Relaxed point defects in PSeSClZn4 (I-4)

Each is one defect in a periodic cell, named by the atoms that it adds and removes. Nearby atoms may have rearranged, and its site needn't be the most stable one. Unless it was free, the lattice is the bulk crystal's, which may come from another functional.

One Cl vacancy (Cl5P6S6Se6Zn24, charge +1), relaxed in r2SCAN:
47
Lattice="2.8097 -8.4291 -5.4507 2.8097 8.4291 -5.4507 8.4291 -2.8097 5.4507" pbc="T T T"
S 5.584 -2.766 -8.173
Cl 8.429 0.006 -8.167
Zn 4.233 -4.024 -6.737
Zn 6.99 -1.577 -6.75
Zn 4.298 1.625 -6.691
Se 5.602 -5.602 -5.455
P 8.417 -2.807 -5.471
Se 5.609 -0.02 -5.444
Zn 7.429 1.131 -4.385
Zn 3.814 4.481 -4.374
Zn 4.006 -6.963 -4.191
Zn 7.237 -4.283 -4.211
Zn 12.799 -4.21 -4.168
Zn 4.03 -1.396 -4.173
Zn 9.679 -1.397 -4.179
S 2.801 -5.615 -2.731
S 8.435 -5.606 -2.735
Cl 5.611 -2.82 -2.725
Cl 11.24 -2.797 -2.712
S 2.762 -0.037 -2.748
S 8.454 -0.048 -2.721
Cl 11.221 2.801 -2.719
Zn 9.846 -9.968 -1.281
Zn 7.092 -6.799 -1.256
Zn 4.139 -4.429 -1.264
Zn 7.042 -1.261 -1.298
Zn 1.408 -1.236 -1.276
Zn 9.808 1.21 -1.299
Zn 9.776 -4.409 -1.243
Zn 3.917 0.999 -1.07
Zn 7.312 4.621 -1.079
P 11.234 -11.234 0.001
Se 8.427 -8.431 -0.009
P 5.619 -5.596 0.006
P 11.237 -5.623 -0.005
Se 2.817 -2.802 0.003
Se 8.422 -2.808 -0.004
P 5.629 -0.006 -0.025
P 11.23 -0.019 0.006
Se 8.443 2.793 -0.006
Zn 10.033 -7.086 1.236
Zn 6.797 1.482 1.235
Zn 6.865 -4.177 1.273
Zn 4.419 -1.442 1.279
Zn 9.987 -1.442 1.273
S 5.68 -2.768 2.712
Cl 8.435 0.023 2.712

One Cl vacancy (Cl5P6S6Se6Zn24, charge -1), relaxed in r2SCAN:
47
Lattice="2.8097 -8.4291 -5.4507 2.8097 8.4291 -5.4507 8.4291 -2.8097 5.4507" pbc="T T T"
S 5.705 -2.874 -8.189
Cl 8.415 -0.007 -8.165
Zn 6.987 -1.607 -6.698
Zn 4.283 1.542 -6.74
Zn 4.366 -4.024 -6.647
Se 5.748 -5.71 -5.62
P 2.82 2.764 -5.471
P 8.42 -2.824 -5.402
Se 5.642 -0.006 -5.441
Se 11.217 -0.014 -5.424
Se 5.591 5.565 -5.41
P 8.217 2.713 -5.264
Zn 4.106 -6.94 -4.287
Zn 3.959 -1.317 -4.294
Zn 7.146 -4.308 -4.2
Zn 12.937 -4.316 -4.198
Zn 9.524 -1.253 -4.173
Zn 4.142 4.022 -4.076
Zn 6.611 1.727 -3.745
S 2.843 -5.651 -2.762
S 8.313 -5.671 -2.681
Cl 5.588 -2.953 -2.732
Cl 11.225 -2.868 -2.721
S 2.89 -0.007 -2.721
S 8.351 0.101 -2.72
Cl 11.247 2.769 -2.707
Zn 4.736 1.509 -1.914
Zn 9.843 -9.966 -1.301
Zn 9.766 -4.471 -1.312
Zn 4.186 -4.428 -1.253
Zn 1.521 -1.191 -1.252
Zn 9.782 1.192 -1.263
Zn 7.174 -1.124 -1.156
Zn 6.934 -6.833 -1.115
Zn 7.253 4.582 -1.117
P 5.549 0.09 -0.149
P 11.228 -5.668 -0.037
Se 8.411 -2.876 0.003
P 0.018 0.006 -0.024
Se 8.438 2.805 0.048
Zn 4.383 -1.384 1.147
Zn 6.697 -4.159 1.202
Zn 10.101 -1.573 1.221
Zn 6.731 1.441 1.247
Zn 10.021 -7.084 1.281
S 5.613 -2.707 2.695
Cl 8.377 -0.012 2.695

One S vacancy (Cl6P6S5Se6Zn24, charge +2), relaxed in r2SCAN:
47
Lattice="2.8097 -8.4291 -5.4507 2.8097 8.4291 -5.4507 8.4291 -2.8097 5.4507" pbc="T T T"
S 5.612 -2.924 -8.181
Cl 8.451 -0.009 -8.155
Zn 4.194 -4.094 -6.729
Zn 6.885 -1.737 -6.683
Zn 3.86 1.146 -6.475
P 8.438 -2.821 -5.459
Se 5.633 -0.042 -5.464
Se 11.191 -0.028 -5.456
Se 5.656 -5.59 -5.435
P 2.858 -2.796 -5.422
P 14.004 -2.815 -5.406
Zn 4.446 -7.345 -4.44
Zn 12.907 -4.392 -4.206
Zn 7.315 -4.308 -4.187
Zn 9.523 -1.288 -4.215
Zn 7.13 1.433 -4.184
Zn 4.087 4.183 -4.183
Zn 4.018 -1.338 -4.125
Cl 11.216 -2.862 -2.751
S 8.372 0.054 -2.757
Cl 5.621 2.814 -2.75
S 8.477 -5.621 -2.706
Cl 5.629 -2.761 -2.712
S 2.807 0.044 -2.718
Zn 9.833 -9.983 -1.276
Zn 7.085 -6.82 -1.315
Zn 9.833 -4.386 -1.269
Zn 1.435 -1.147 -1.28
Zn 4.209 1.235 -1.28
Zn 9.707 1.179 -1.264
Zn 7.122 -1.161 -1.231
Zn 7.146 4.461 -1.235
Zn 4.525 -3.965 -0.995
P 5.62 -5.649 -0.033
Se 2.771 -2.754 0.016
Se 8.447 -2.807 -0.003
P 5.616 -0.002 0.002
P 11.229 0.03 -0.044
Se 8.428 2.802 -0.001
Zn 9.602 -6.701 0.98
Zn 6.821 -4.155 1.236
Zn 6.814 1.468 1.237
Zn 4.437 -1.445 1.293
Zn 10.013 -1.41 1.272
Cl 8.408 -5.582 2.719
S 5.664 -2.792 2.728
Cl 8.434 -0.016 2.76

One S vacancy (Cl6P6S5Se6Zn24, charge -2), relaxed in r2SCAN:
47
Lattice="2.8097 -8.4291 -5.4507 2.8097 8.4291 -5.4507 8.4291 -2.8097 5.4507" pbc="T T T"
S 5.539 -2.713 -8.121
Cl 8.559 -0.157 -8.135
Zn 4.072 2.65 -7.216
Zn 4.292 -4.012 -6.637
Zn 6.892 -1.529 -6.59
Se 5.77 -5.631 -5.584
Se 5.491 0.129 -5.551
P 8.316 2.783 -5.542
P 8.418 -2.78 -5.45
Se 11.297 -0.016 -5.404
P 2.842 -8.239 -5.304
P 2.798 -3.027 -5.212
Zn 4.073 -1.368 -4.253
Zn 7.197 1.259 -4.261
Zn 3.894 4.508 -4.28
Zn 7.266 -4.27 -4.176
Zn 9.686 -1.372 -4.181
Zn 4.057 -6.683 -4.056
Zn 12.775 -4.085 -4.1
Cl 5.776 -2.777 -2.782
S 8.42 -5.688 -2.687
Cl 11.111 -2.915 -2.68
S 2.841 -0.018 -2.72
S 8.457 0.012 -2.724
Cl 5.716 2.789 -2.709
Cl 10.948 2.966 -2.632
Zn 4.28 -5.438 -2.048
Zn 4.313 1.203 -1.359
Zn 9.774 -10.041 -1.264
Zn 7.125 -1.277 -1.306
Zn 7.043 4.438 -1.28
Zn 7.06 -6.919 -1.185
Zn 9.734 1.337 -1.239
Zn 9.774 -4.639 -1.098
Zn 1.569 -1.037 -1.006
Se 2.818 -2.865 -0.094
Se 8.449 -2.896 0.023
P 5.667 -0.068 -0.025
P 11.162 0.088 0.064
Se 8.386 2.896 0.075
Zn 6.733 -4.214 1.227
Zn 4.35 -1.491 1.211
Zn 10.066 -1.517 1.241
Zn 6.815 1.432 1.247
Zn 10.257 -7.436 1.683
S 5.611 -2.803 2.709
Cl 8.421 -0.023 2.724

One S vacancy (Cl6P6S5Se6Zn24, charge -1, atomic moments summing to 0.5 μB), relaxed in r2SCAN:
47
Lattice="2.8097 -8.4291 -5.4507 2.8097 8.4291 -5.4507 8.4291 -2.8097 5.4507" pbc="T T T"
Cl 8.465 -0.08 -8.174
S 5.556 -2.757 -8.149
Zn 4.231 2 -6.951
Zn 6.938 -1.532 -6.694
Zn 4.316 -3.989 -6.595
Se 5.482 0.121 -5.596
Se 5.785 -5.597 -5.482
P 8.432 -2.745 -5.455
P 2.844 -8.286 -5.342
P 2.816 -3.058 -5.132
Zn 7.171 1.32 -4.272
Zn 3.915 4.458 -4.323
Zn 4.035 -1.354 -4.196
Zn 9.679 -1.314 -4.197
Zn 4.121 -6.782 -4.114
Zn 7.296 -4.198 -4.118
Zn 12.787 -4.115 -4.113
Zn 2.019 -4.815 -3.697
Cl 5.759 -2.689 -2.8
S 8.407 0.046 -2.764
S 8.456 -5.657 -2.657
Cl 11.233 -2.788 -2.668
S 2.837 0.054 -2.724
Cl 5.669 2.818 -2.741
Cl 10.933 2.927 -2.748
Zn 3.916 -5.345 -1.95
Zn 9.779 -10.028 -1.266
Zn 7.095 -1.238 -1.317
Zn 4.308 1.238 -1.328
Zn 9.733 1.368 -1.335
Zn 7.056 4.451 -1.272
Zn 7.136 -6.847 -1.12
Zn 1.571 -1.063 -1.076
Zn 9.728 -4.698 -0.954
P 5.442 -5.634 -0.194
Se 2.826 -2.898 -0.172
Se 8.424 -2.871 0.011
P 5.66 -0.034 -0.003
P 11.14 0.099 -0.033
Se 8.567 -8.41 0.148
Se 8.395 2.894 0.061
Zn 4.339 -1.51 1.149
Zn 6.66 -4.184 1.171
Zn 10.038 -1.457 1.224
Zn 6.842 1.438 1.277
S 5.584 -2.772 2.696
Cl 8.44 0.008 2.749

One S vacancy (Cl6P6S5Se6Zn24, charge -3, atomic moments summing to 0.5 μB), relaxed in r2SCAN:
47
Lattice="2.8097 -8.4291 -5.4507 2.8097 8.4291 -5.4507 8.4291 -2.8097 5.4507" pbc="T T T"
S 5.53 -2.65 -8.106
Cl 8.575 -0.174 -8.114
Zn 4.325 2.911 -6.996
Zn 4.302 -3.961 -6.623
Zn 6.932 -1.49 -6.59
Se 5.762 -5.626 -5.602
Se 5.514 0.118 -5.506
Se 5.615 5.572 -5.496
P 2.838 -8.297 -5.379
P 8.42 -2.79 -5.447
P 2.79 -2.996 -5.225
Zn 4.093 -1.38 -4.25
Zn 7.25 1.267 -4.269
Zn 3.913 -6.608 -4.151
Zn 7.258 -4.283 -4.174
Zn 9.708 -1.374 -4.198
Zn 3.851 4.546 -4.244
Zn 12.747 -4.076 -4.133
Zn 2.032 -4.757 -3.788
Cl 5.793 -2.772 -2.783
S 8.419 -5.692 -2.683
Cl 11.092 -2.932 -2.701
S 2.837 -0.029 -2.723
S 8.476 0.002 -2.721
Cl 5.738 2.774 -2.714
Cl 10.957 2.977 -2.616
Zn 3.991 -5.632 -1.95
Zn 4.292 1.194 -1.355
Zn 9.752 -10.06 -1.272
Zn 7.111 -1.285 -1.325
Zn 7.023 4.43 -1.305
Zn 7.071 -6.93 -1.164
Zn 9.733 1.326 -1.236
Zn 9.808 -4.602 -1.132
Zn 1.501 -1.141 -1.098
P 5.513 -5.634 -0.128
Se 8.452 -2.882 0.011
P 5.663 -0.069 -0.032
Se 8.516 -8.447 0.057
P 11.148 0.114 0.09
Se 8.358 2.885 0.057
Zn 6.739 -4.232 1.209
Zn 4.337 -1.473 1.219
Zn 10.08 -1.527 1.231
Zn 6.811 1.415 1.263
S 5.601 -2.81 2.692
Cl 8.404 0.002 2.715

One Se vacancy (Cl6P6S6Se5Zn24, charge -2), relaxed in r2SCAN:
47
Lattice="2.8097 -8.4291 -5.4507 2.8097 8.4291 -5.4507 8.4291 -2.8097 5.4507" pbc="T T T"
S 5.655 -2.546 -8.015
S 5.544 2.63 -8
Zn 4.387 -3.858 -6.592
Zn 6.883 -1.181 -6.247
Zn 4.246 1.279 -6.242
P 8.357 -2.851 -5.493
Se 5.595 -5.633 -5.416
Se 11.256 -0.011 -5.411
P 8.409 2.739 -5.383
P 2.84 2.962 -5.374
P 2.858 -2.806 -5.306
Zn 3.856 -0.72 -4.971
Zn 7.335 0.745 -4.888
Zn 12.814 -4.251 -4.182
Zn 9.622 -1.462 -4.207
Zn 3.978 -6.975 -4.139
Zn 7.214 -4.268 -4.129
Zn 3.956 4.449 -4.05
Cl 5.78 -8.349 -2.833
Cl 11.105 -2.954 -2.845
S 2.832 0.05 -2.787
S 8.441 -0.05 -2.782
S 8.472 -5.678 -2.738
Cl 5.484 2.916 -2.706
Cl 5.73 -2.958 -2.648
Zn 9.776 -10.034 -1.258
Zn 7.074 -6.819 -1.267
Zn 7.098 -1.292 -1.336
Zn 1.537 -1.151 -1.295
Zn 4.169 1.248 -1.315
Zn 9.773 1.151 -1.312
Zn 6.986 4.375 -1.323
Zn 4.154 -4.501 -1.22
Zn 9.82 -4.517 -1.237
P 5.656 -0.009 -0.101
Se 8.436 2.806 -0.06
Se 2.823 -2.801 -0.007
Se 8.476 -2.837 0.015
P 0.016 -0.013 -0.018
Zn 4.438 -1.417 1.203
Zn 6.855 1.422 1.199
Zn 6.825 -4.182 1.255
Zn 10.032 -1.348 1.281
Zn 10.11 -7.161 1.378
Cl 8.46 -5.607 2.722
S 5.602 -2.799 2.709
Cl 8.375 0.013 2.728

One Se vacancy (Cl6P6S6Se5Zn24, charge -1, atomic moments summing to 0.6 μB), relaxed in r2SCAN:
47
Lattice="2.8097 -8.4291 -5.4507 2.8097 8.4291 -5.4507 8.4291 -2.8097 5.4507" pbc="T T T"
S 5.663 -2.596 -8.063
S 5.555 2.664 -8.04
Zn 4.381 -3.861 -6.605
Zn 6.81 -1.276 -6.332
Zn 4.362 1.341 -6.305
Se 5.611 -5.603 -5.417
P 8.38 -2.769 -5.438
P 8.374 2.655 -5.409
P 2.808 2.868 -5.397
P 2.893 -2.72 -5.338
Zn 3.977 -0.707 -4.828
Zn 7.28 0.7 -4.793
Zn 3.993 -6.965 -4.166
Zn 12.83 -4.249 -4.213
Zn 9.721 -1.421 -4.17
Zn 7.202 -4.219 -4.114
Zn 3.979 4.365 -4.091
Cl 5.717 -8.381 -2.801
Cl 11.186 -2.9 -2.779
S 8.419 -0.073 -2.783
S 2.85 0.068 -2.802
S 8.47 -5.648 -2.746
Cl 5.489 2.936 -2.699
S 8.4 5.613 -2.74
Cl 5.696 -2.953 -2.632
Zn 9.779 -10.042 -1.267
Zn 7.084 -6.84 -1.301
Zn 7.075 -1.303 -1.312
Zn 1.544 -1.169 -1.313
Zn 9.762 1.156 -1.32
Zn 4.176 1.274 -1.31
Zn 6.959 4.418 -1.313
Zn 4.16 -4.502 -1.224
Zn 9.795 -4.477 -1.234
P 5.636 -0.005 -0.09
Se 8.424 2.82 -0.066
Se 8.492 -8.407 0.026
Se 8.407 -2.873 0.044
Se 2.815 -2.821 -0.019
P 0.036 -0.01 -0.039
Zn 4.427 -1.433 1.208
Zn 6.846 1.429 1.197
Zn 6.775 -4.266 1.288
Zn 9.95 -1.379 1.297
Zn 10.125 -7.078 1.359
Cl 8.446 -5.635 2.725
Cl 8.38 0.019 2.726

One P vacancy (Cl6P5S6Se6Zn24, charge +3), relaxed in r2SCAN:
47
Lattice="2.8097 -8.4291 -5.4507 2.8097 8.4291 -5.4507 8.4291 -2.8097 5.4507" pbc="T T T"
Cl 8.401 -0.013 -8.178
S 5.64 -2.802 -8.137
S 5.61 2.8 -8.137
Zn 4.33 -3.993 -6.597
Zn 6.926 -1.565 -6.631
Zn 4.293 1.596 -6.629
Se 5.649 -5.675 -5.479
P 8.395 -2.809 -5.455
P 2.824 -2.784 -5.445
Se 5.632 0.029 -5.394
Se 11.266 -0.035 -5.397
P 8.422 2.806 -5.438
Se 5.559 5.606 -5.369
Zn 7.204 -4.241 -4.167
Zn 4.058 -1.339 -4.195
Zn 9.564 -1.348 -4.216
Zn 7.238 1.368 -4.149
Zn 3.971 4.19 -4.123
Zn 4.538 -6.629 -3.66
Zn 12.334 -4.638 -3.697
S 8.428 -5.631 -2.744
Cl 5.586 -2.834 -2.718
Cl 11.299 -2.826 -2.736
S 2.781 0.032 -2.747
S 8.455 0.012 -2.73
Cl 5.603 2.838 -2.713
Zn 9.431 -9.535 -1.784
Zn 1.806 -1.711 -1.754
Zn 7.086 -1.222 -1.322
Zn 4.22 1.169 -1.306
Zn 7.006 4.453 -1.292
Zn 7.159 -6.764 -1.169
Zn 9.735 -4.459 -1.238
Zn 4.167 -4.374 -1.206
Zn 9.789 1.161 -1.246
Se 8.42 -2.821 -0.061
Se 8.442 2.852 -0.094
P 5.655 -0.016 -0.04
P 11.226 -0.016 0.013
Zn 10.139 -7.144 1.189
Zn 6.828 -4.118 1.173
Zn 4.446 -1.477 1.164
Zn 9.999 -1.506 1.175
Zn 6.785 1.532 1.155
Cl 8.466 -5.603 2.718
S 5.61 -2.836 2.686
Cl 8.413 -0.026 2.733

One P vacancy (Cl6P5S6Se6Zn24, charge -3), relaxed in r2SCAN:
47
Lattice="2.8097 -8.4291 -5.4507 2.8097 8.4291 -5.4507 8.4291 -2.8097 5.4507" pbc="T T T"
S 5.613 -2.679 -8.222
Cl 8.626 -0.16 -7.997
Zn 4.333 -3.954 -6.742
Zn 7.022 -1.663 -6.707
Zn 4.31 1.663 -6.717
Se 5.627 -0.023 -5.473
Se 5.571 -5.597 -5.419
P 8.463 -2.856 -5.41
P 2.816 -2.809 -5.434
Zn 3.761 -7.605 -4.258
Zn 3.913 4.478 -4.338
Zn 7.244 -4.361 -4.23
Zn 13.059 -3.604 -4.22
Zn 3.985 -1.316 -4.175
Zn 9.706 -1.346 -4.216
Zn 7.218 1.352 -4.21
Cl 11.087 2.627 -2.898
S 2.846 -5.687 -2.794
S 8.399 -0.025 -2.753
S 2.893 0.141 -2.756
Cl 5.666 2.787 -2.756
S 8.35 5.524 -2.777
S 8.456 -5.662 -2.7
Cl 5.638 -2.755 -2.7
Cl 11.009 -2.685 -2.508
Zn 9.761 1.252 -1.324
Zn 7.173 -6.953 -1.186
Zn 4.044 -4.42 -1.247
Zn 9.743 -4.4 -1.202
Zn 7.045 -1.21 -1.248
Zn 4.187 1.31 -1.215
Zn 7.096 4.332 -1.239
Zn 1.217 -0.25 -1.023
Se 2.701 -2.671 -0.165
Se 8.582 -8.618 -0.08
P 5.603 -5.662 -0.097
P 5.606 0.009 0.033
P 11.241 0.05 -0.049
Se 8.491 2.815 0.04
Se 8.385 -2.804 0.078
Zn 10.034 -7.168 1.204
Zn 4.354 -1.508 1.223
Zn 6.925 1.428 1.247
Zn 6.76 -4.243 1.257
Zn 10.035 -1.361 1.271
Cl 8.586 0.143 2.662
Zn 7.227 -2.628 4.431

One P vacancy (Cl6P5S6Se6Zn24, charge +1), relaxed in r2SCAN:
47
Lattice="2.8097 -8.4291 -5.4507 2.8097 8.4291 -5.4507 8.4291 -2.8097 5.4507" pbc="T T T"
S 5.607 -2.584 -8.29
S 5.591 2.741 -8.21
Cl 8.521 -0.087 -8.145
Zn 4.295 -3.954 -6.812
Zn 7.02 -1.571 -6.729
Zn 4.229 1.617 -6.685
Se 5.392 -5.736 -5.464
Se 5.646 0.032 -5.461
P 8.341 -2.89 -5.427
Se 11.256 -0.076 -5.394
P 2.787 2.809 -5.389
P 8.486 2.756 -5.421
Se 5.758 5.58 -5.34
Zn 3.408 -7.109 -4.558
Zn 12.986 -3.802 -4.329
Zn 4.038 -1.332 -4.29
Zn 7.055 -4.34 -4.193
Zn 9.561 -1.409 -4.174
Zn 3.945 4.355 -4.21
Zn 7.183 1.398 -4.137
S 2.837 0.016 -2.753
S 8.373 -5.622 -2.729
Cl 5.564 -2.839 -2.721
Cl 11.276 -2.752 -2.744
S 8.425 0.023 -2.711
Cl 5.614 2.824 -2.687
S 8.566 5.615 -2.591
Zn 1.91 -1.675 -1.625
Zn 7.08 -6.925 -1.278
Zn 4.236 -4.522 -1.304
Zn 9.724 -4.436 -1.259
Zn 7.08 -1.179 -1.258
Zn 7.047 4.41 -1.25
Zn 4.121 1.202 -1.18
Zn 9.708 1.171 -1.153
Zn 9.903 -10.188 -0.965
P 11.24 -5.623 -0.055
Se 8.427 -2.793 -0.017
P 5.67 0.052 0.027
Se 8.572 2.979 0.036
Zn 10.072 -7.095 1.23
Zn 6.797 -4.095 1.213
Zn 6.816 1.66 1.158
Zn 9.929 -1.403 1.327
Zn 4.547 -1.349 1.439
Cl 8.569 -5.563 2.796
Cl 8.44 -0.207 2.874

One P vacancy (Cl6P5S6Se6Zn24, charge -1), relaxed in r2SCAN:
47
Lattice="2.8097 -8.4291 -5.4507 2.8097 8.4291 -5.4507 8.4291 -2.8097 5.4507" pbc="T T T"
S 5.59 -2.537 -8.371
Cl 8.573 -0.088 -8.048
Zn 4.267 -3.824 -6.87
Zn 4.299 1.595 -6.757
Zn 7.001 -1.593 -6.735
Zn 12.331 -2.273 -6.068
Se 5.622 -5.44 -5.57
P 8.446 -2.843 -5.484
Se 11.309 -0.094 -5.458
Se 5.584 -0.036 -5.441
Zn 4.098 -7.191 -4.5
Zn 12.823 -3.996 -4.507
Zn 3.901 4.43 -4.354
Zn 7.233 -4.268 -4.198
Zn 9.636 -1.38 -4.19
Zn 7.218 1.319 -4.226
Zn 3.901 -1.287 -4.14
S 2.901 -5.819 -2.887
Cl 11.146 2.678 -2.794
Cl 5.631 2.782 -2.763
S 8.427 -5.626 -2.716
Cl 5.597 -2.812 -2.711
S 8.369 -0.056 -2.742
S 2.767 0.097 -2.657
S 8.466 5.526 -2.672
Cl 11.101 -2.759 -2.627
Zn 4.188 -4.494 -1.384
Zn 9.791 1.192 -1.362
Zn 4.207 1.334 -1.273
Zn 7.033 4.281 -1.296
Zn 7.118 -6.897 -1.246
Zn 9.725 -4.375 -1.217
Zn 7.03 -1.191 -1.198
Zn 1.817 -0.562 -0.53
Se 2.827 -2.806 -0.089
P 11.254 0 -0.065
P 5.625 -5.654 -0.034
P 11.225 -5.587 -0.001
P 5.549 0.011 0.048
Se 8.405 2.706 -0.023
Se 8.388 -2.791 0.075
Zn 10.101 -7.163 1.203
Zn 6.85 -4.267 1.315
Zn 4.45 -1.54 1.321
Zn 10.019 -1.373 1.287
Zn 6.864 1.386 1.312
Cl 8.566 0.129 2.709

One P vacancy (Cl6P5S6Se6Zn24, charge +2, atomic moments summing to 0.6 μB), relaxed in r2SCAN:
47
Lattice="2.8097 -8.4291 -5.4507 2.8097 8.4291 -5.4507 8.4291 -2.8097 5.4507" pbc="T T T"
Cl 8.473 -0.039 -8.154
S 5.667 2.708 -8.171
S 5.695 -2.829 -8.145
Zn 4.333 -4.056 -6.663
Zn 6.966 -1.572 -6.651
Zn 4.294 1.594 -6.651
P 2.871 -2.757 -5.558
Se 5.687 -5.677 -5.496
P 8.426 -2.784 -5.424
Se 5.683 0.053 -5.428
P 8.401 2.849 -5.434
Se 5.505 5.648 -5.439
Zn 4.045 -1.267 -4.287
Zn 9.576 -1.238 -4.251
Zn 4.033 4.197 -4.179
Zn 7.187 -4.194 -4.141
Zn 7.237 1.419 -4.119
Zn 4.608 -6.689 -3.687
Zn 12.296 -4.698 -3.578
S 2.768 -0.03 -2.761
S 8.39 -5.631 -2.739
Cl 5.609 -2.824 -2.748
Cl 11.293 -2.803 -2.732
S 8.425 0.026 -2.709
Cl 5.632 2.84 -2.695
S 8.387 5.652 -2.721
Cl 10.851 2.986 -2.573
Zn 1.993 -2.167 -2.245
Zn 9.391 -9.474 -1.72
Zn 9.712 -4.441 -1.261
Zn 7.082 -1.25 -1.319
Zn 4.177 1.093 -1.324
Zn 4.086 -4.397 -1.182
Zn 9.781 1.207 -1.249
Zn 7.04 4.445 -1.24
Zn 7.175 -6.733 -1.096
Se 8.412 -2.834 -0.028
P 5.629 -0.057 -0.043
P 11.229 -0.007 -0.008
Se 8.398 2.821 0.004
Se 8.546 -8.341 0.157
Zn 4.395 -1.522 1.145
Zn 10.058 -1.54 1.164
Zn 6.714 1.506 1.159
Zn 6.802 -4.119 1.256
Zn 10.277 -6.931 1.388
Cl 8.409 -0.057 2.738

One P vacancy (Cl6P5S6Se6Zn24, charge -2, atomic moments summing to 0.6 μB), relaxed in r2SCAN:
47
Lattice="2.8097 -8.4291 -5.4507 2.8097 8.4291 -5.4507 8.4291 -2.8097 5.4507" pbc="T T T"
S 5.62 -2.713 -8.186
Cl 8.582 -0.154 -8.038
Zn 4.295 -3.999 -6.725
Zn 7.008 -1.655 -6.675
Zn 4.294 1.649 -6.709
Se 11.391 -0.264 -5.539
Se 5.489 -5.715 -5.394
P 8.415 -2.888 -5.382
P 2.799 -2.82 -5.432
Se 5.607 -0.023 -5.449
Zn 3.928 4.483 -4.332
Zn 3.698 -7.516 -4.189
Zn 7.176 -4.407 -4.212
Zn 13.206 -3.684 -4.189
Zn 9.69 -1.395 -4.179
Zn 3.969 -1.339 -4.155
Zn 7.219 1.352 -4.208
Cl 11.105 2.635 -2.907
S 2.817 -5.659 -2.774
S 8.359 5.515 -2.786
S 8.449 -5.662 -2.694
Cl 5.614 -2.764 -2.685
S 8.425 -0.006 -2.746
S 2.847 0.122 -2.733
Cl 5.672 2.784 -2.728
Cl 11.098 -2.73 -2.565
Zn 4.061 -4.386 -1.256
Zn 7.063 -1.188 -1.253
Zn 9.788 1.276 -1.315
Zn 7.168 -6.987 -1.207
Zn 9.756 -4.391 -1.217
Zn 4.195 1.278 -1.232
Zn 7.06 4.356 -1.245
Zn 1.14 -0.427 -1.111
P 5.602 -5.673 -0.11
Se 2.698 -2.605 -0.14
P 5.663 0.063 0.036
P 11.249 0.059 -0.036
Se 8.591 2.945 0.043
Se 8.398 -2.795 0.059
Zn 9.999 -7.173 1.19
Zn 6.776 -4.253 1.224
Zn 4.408 -1.45 1.235
Zn 6.973 1.523 1.239
Zn 10.031 -1.355 1.268
Cl 8.562 0.157 2.652
Zn 7.261 -2.467 4.299

One Zn vacancy (Cl6P6S6Se6Zn23, charge -2), relaxed in r2SCAN:
47
Lattice="2.8097 -8.4291 -5.4507 2.8097 8.4291 -5.4507 8.4291 -2.8097 5.4507" pbc="T T T"
S 5.642 -2.794 -8.187
Cl 8.561 -0.121 -8.1
Zn 7.017 -1.569 -6.742
Zn 4.305 1.716 -6.735
Zn 4.363 -4.012 -6.649
Se 5.604 0.012 -5.473
Se 5.514 -5.683 -5.375
P 8.422 -2.81 -5.438
P 2.953 -8.212 -5.237
Zn 7.228 -4.404 -4.352
Zn 13.001 -4.275 -4.379
Zn 9.67 -1.375 -4.177
Zn 3.994 -1.339 -4.2
Zn 7.23 1.346 -4.225
Zn 4.008 4.283 -4.215
S 2.831 -5.65 -2.758
S 8.431 -5.64 -2.736
Cl 11.128 -2.759 -2.693
Cl 5.605 -2.736 -2.747
S 2.794 0.01 -2.718
S 8.414 -0.008 -2.738
Cl 5.661 2.82 -2.744
Cl 11.155 2.805 -2.741
S 8.443 5.597 -2.728
Zn 7.051 -6.895 -1.292
Zn 4.067 -4.468 -1.278
Zn 9.787 -4.381 -1.298
Zn 7.01 -1.235 -1.308
Zn 9.784 1.23 -1.299
Zn 7.062 4.422 -1.267
Zn 4.073 1.243 -1.163
Zn 9.803 -10.204 -1.145
Zn 1.41 -1.069 -1.116
Se 8.442 -8.448 -0.006
P 5.613 -5.621 -0.049
P 11.232 -5.611 -0.032
Se 2.81 -2.797 0.004
Se 8.401 -2.809 -0.005
P 5.61 0.004 -0.006
P 11.21 0.003 0.001
Se 8.43 2.815 -0.003
Zn 10.131 -7.164 1.233
Zn 6.826 -4.207 1.26
Zn 4.395 -1.427 1.307
Zn 9.998 -1.44 1.283
Zn 6.861 1.419 1.276
Cl 8.441 0.021 2.673

One Zn vacancy (Cl6P6S6Se6Zn23, charge -1, atomic moments summing to 0.5 μB), relaxed in r2SCAN:
47
Lattice="2.8097 -8.4291 -5.4507 2.8097 8.4291 -5.4507 8.4291 -2.8097 5.4507" pbc="T T T"
S 5.634 -2.768 -8.137
Cl 8.549 -0.127 -8.114
Zn 7.038 -1.55 -6.709
Zn 4.338 1.74 -6.682
Zn 4.369 -4.029 -6.612
P 2.816 -2.81 -5.465
Se 5.47 -5.749 -5.38
P 8.401 -2.847 -5.419
Se 5.617 0.015 -5.448
Se 11.233 0.019 -5.411
P 2.799 2.837 -5.426
Zn 7.169 -4.429 -4.335
Zn 4.038 -1.368 -4.187
Zn 9.635 -1.386 -4.187
Zn 7.243 1.349 -4.215
Zn 4 4.318 -4.181
Zn 12.82 -4.225 -4.098
S 2.846 -5.705 -2.775
S 8.415 -5.644 -2.739
Cl 5.596 -2.764 -2.732
Cl 11.221 -2.828 -2.72
S 2.836 0.026 -2.739
S 8.446 0.008 -2.725
Cl 5.649 2.86 -2.73
Cl 11.199 2.858 -2.703
Zn 9.766 -9.932 -1.286
Zn 7.03 -6.884 -1.303
Zn 4.097 -4.489 -1.313
Zn 9.769 -4.435 -1.273
Zn 7.041 -1.227 -1.307
Zn 9.812 1.25 -1.278
Zn 7.072 4.441 -1.263
Zn 1.544 -1.159 -1.229
Zn 4.117 1.288 -1.203
P 11.15 5.567 -0.085
P 5.622 -5.61 -0.027
Se 2.823 -2.81 0.005
Se 8.425 -2.811 -0.023
P 5.614 0.009 -0.039
Se 8.449 2.837 0.01
Zn 10.028 -1.465 1.245
Zn 6.821 1.455 1.236
Zn 10.16 -7.157 1.268
Zn 6.846 -4.186 1.262
Zn 4.404 -1.411 1.288
S 5.646 -2.801 2.721
Cl 8.378 -0.02 2.694
